Relaxed surfaces of TaMn2Pt9 (P4/mmm)

Miller indices refer to the conventional cell with roughly a = 4.0 Å, c = 11.9 Å. A slab's termination, or an adsorbate's site, needn't be the most stable one. Unless it was free, the lattice is the bulk crystal's, which may come from another functional.

A (113) slab (10 Mn, 45 Pt and 5 Ta atoms, net moment 48.7 μB), relaxed in r2SCAN:
60
Lattice="5.567 0 0 2.7835 14.4424 0 0 0 24.0563" pbc="T T F"
Mn 5.567 6.378 7.444
Pt 5.567 11.23 7.428
Mn 2.783 1.619 7.499
Pt 5.568 1.577 7.527
Pt 1.403 4.011 7.543
Pt 4.164 4.01 7.544
Pt 4.183 8.89 7.453
Pt 6.951 8.891 7.453
Pt 4.139 13.631 7.513
Pt 6.995 13.631 7.513
Pt 2.783 6.394 7.557
Ta 2.783 11.285 7.626
Ta 5.567 9.627 9.592
Mn 5.567 0.025 9.742
Mn 2.783 4.762 9.729
Pt 1.394 2.385 9.785
Pt 4.173 2.385 9.785
Pt 5.567 4.828 9.789
Pt 4.181 7.254 9.782
Pt 6.953 7.254 9.782
Pt 2.784 9.617 9.773
Pt 4.185 12.004 9.769
Pt 6.949 12.004 9.769
Pt 5.567 14.419 9.781
Pt 1.392 0.784 12.028
Pt 4.175 0.784 12.028
Mn 5.567 3.146 11.986
Pt 2.784 3.202 12.023
Pt 1.383 5.62 12.043
Pt 4.184 5.62 12.043
Ta 2.783 8.005 12.028
Pt 5.567 8.005 12.028
Pt 4.184 10.39 12.013
Pt 6.95 10.39 12.013
Pt 2.783 12.807 12.034
Mn 5.567 12.864 12.07
Mn 2.784 1.543 14.314
Pt 5.567 1.59 14.275
Pt 1.382 4.006 14.288
Pt 4.185 4.006 14.288
Pt 2.783 6.393 14.284
Pt 4.181 8.756 14.274
Pt 6.953 8.756 14.274
Mn 2.784 11.248 14.328
Pt 5.567 11.182 14.267
Pt 4.173 13.624 14.272
Pt 6.961 13.625 14.272
Ta 5.567 6.383 14.465
Ta 2.784 4.725 16.43
Pt 1.428 2.379 16.544
Pt 4.139 2.379 16.543
Pt 2.784 9.616 16.499
Pt 4.164 11.999 16.513
Pt 6.97 11.999 16.513
Pt 5.566 14.433 16.529
Pt 5.567 4.78 16.629
Pt 1.384 7.119 16.604
Pt 4.183 7.119 16.604
Mn 5.567 9.632 16.612
Mn 2.783 14.391 16.558

A (001) slab (2 Mn, 9 Pt and 1 Ta atoms, net moment 9.5 μB), relaxed in r2SCAN with the first 4 atoms held:
12
Lattice="3.9364 0 0 0 3.9364 0 0 0 24.7073" pbc="T T F"
Pt 1.968 0 11.335
Pt 0 1.968 11.335
Pt 1.968 1.968 13.311
Mn 0 0 13.383
Pt 1.968 0 7.516
Pt 0 1.968 7.516
Ta 0 0 9.357
Pt 1.968 1.968 9.396
Pt 1.968 0 15.272
Pt 0 1.968 15.272
Mn 0 0 17.207
Pt 1.968 1.968 17.183

A (112) slab (10 Mn, 45 Pt and 5 Ta atoms, net moment 48.7 μB), relaxed in r2SCAN with the first 24 atoms held:
60
Lattice="5.567 0 0 0 13.0324 0 0 0 27.1002" pbc="T T F"
Pt 1.392 11.816 11.243
Pt 4.175 11.816 11.243
Pt 0 9.465 11.671
Ta 2.783 9.465 11.671
Pt 1.392 7.115 12.1
Pt 4.175 7.115 12.1
Mn 0 4.669 12.484
Pt 2.783 4.733 12.514
Pt 1.392 2.355 12.93
Pt 4.175 2.355 12.93
Pt 0 13.009 13.345
Mn 2.783 0.041 13.376
Pt 1.392 10.627 13.759
Pt 4.175 10.627 13.759
Ta 0 8.276 14.188
Pt 2.783 8.276 14.188
Pt 1.392 5.926 14.617
Pt 4.175 5.926 14.617
Pt 0 3.544 15.031
Mn 2.783 3.48 15
Pt 1.392 1.166 15.446
Pt 4.175 1.166 15.446
Pt 2.783 11.82 15.862
Mn 0 11.884 15.892
Mn 0 6.937 7.575
Pt 2.783 6.939 7.724
Pt 1.394 4.642 7.974
Pt 4.173 4.642 7.974
Pt 0 2.306 8.346
Mn 2.783 2.329 8.329
Pt 1.354 13.024 8.755
Pt 4.213 13.024 8.755
Pt 2.783 10.686 9.135
Ta 0 10.73 9.257
Pt 1.368 8.418 9.472
Pt 4.199 8.418 9.472
Mn 2.783 5.827 10.022
Pt 0 5.952 10.037
Pt 1.392 3.515 10.457
Pt 4.175 3.515 10.457
Mn 0 1.197 10.814
Pt 2.783 1.153 10.862
Pt 1.399 9.422 16.261
Pt 4.168 9.422 16.261
Pt 0 7.105 16.685
Ta 2.783 7.111 16.863
Pt 1.406 4.735 17.09
Pt 4.16 4.735 17.09
Mn 0 2.248 17.639
Pt 2.783 2.306 17.569
Pt 1.383 12.958 17.952
Pt 4.184 12.958 17.952
Pt 0 10.645 18.312
Mn 2.783 10.677 18.441
Pt 1.401 8.254 18.836
Pt 4.166 8.254 18.836
Ta 0 5.857 19.057
Pt 2.783 6.001 19.303
Pt 1.359 3.665 19.561
Pt 4.208 3.665 19.561

A (111) slab (8 Mn, 36 Pt and 4 Ta atoms, net moment 39.5 μB), relaxed in r2SCAN:
48
Lattice="5.567 0 0 2.7835 12.1079 0 0 0 24.8614" pbc="T T F"
Mn 5.567 7.533 7.54
Pt 1.429 1.531 7.558
Pt 4.138 1.531 7.558
Pt 2.783 7.556 7.706
Pt 2.783 11.454 8.321
Pt 1.389 5.393 8.412
Pt 4.178 5.393 8.412
Ta 5.567 11.59 8.503
Pt 4.206 9.332 9.129
Pt 6.928 9.332 9.129
Mn 2.783 3.225 9.193
Pt 5.567 3.197 9.263
Pt 1.378 0.961 10.22
Pt 4.189 0.961 10.22
Mn 2.783 6.948 10.21
Pt 5.567 7.06 10.184
Ta 2.783 10.803 10.967
Pt 1.391 4.755 11.09
Pt 4.176 4.755 11.09
Pt 5.567 10.822 11.066
Pt 2.783 2.533 12
Mn 5.567 2.609 12.02
Pt 4.182 8.651 11.975
Pt 6.952 8.651 11.975
Mn 5.567 6.3 12.841
Pt 1.385 0.258 12.886
Pt 4.182 0.258 12.886
Pt 2.783 6.375 12.862
Pt 1.391 4.154 13.772
Pt 4.176 4.154 13.772
Pt 2.783 10.194 13.795
Ta 5.567 10.213 13.894
Pt 4.189 7.947 14.642
Pt 6.945 7.947 14.642
Pt 5.567 1.849 14.677
Mn 2.783 1.961 14.652
Pt 5.567 5.711 15.598
Mn 2.783 5.683 15.668
Pt 4.145 11.685 15.732
Pt 6.989 11.685 15.732
Pt 1.389 3.516 16.45
Pt 4.178 3.516 16.45
Ta 2.783 9.426 16.358
Pt 5.567 9.562 16.54
Pt 2.783 1.353 17.155
Mn 5.567 1.375 17.321
Pt 4.138 7.378 17.303
Pt 6.996 7.378 17.303
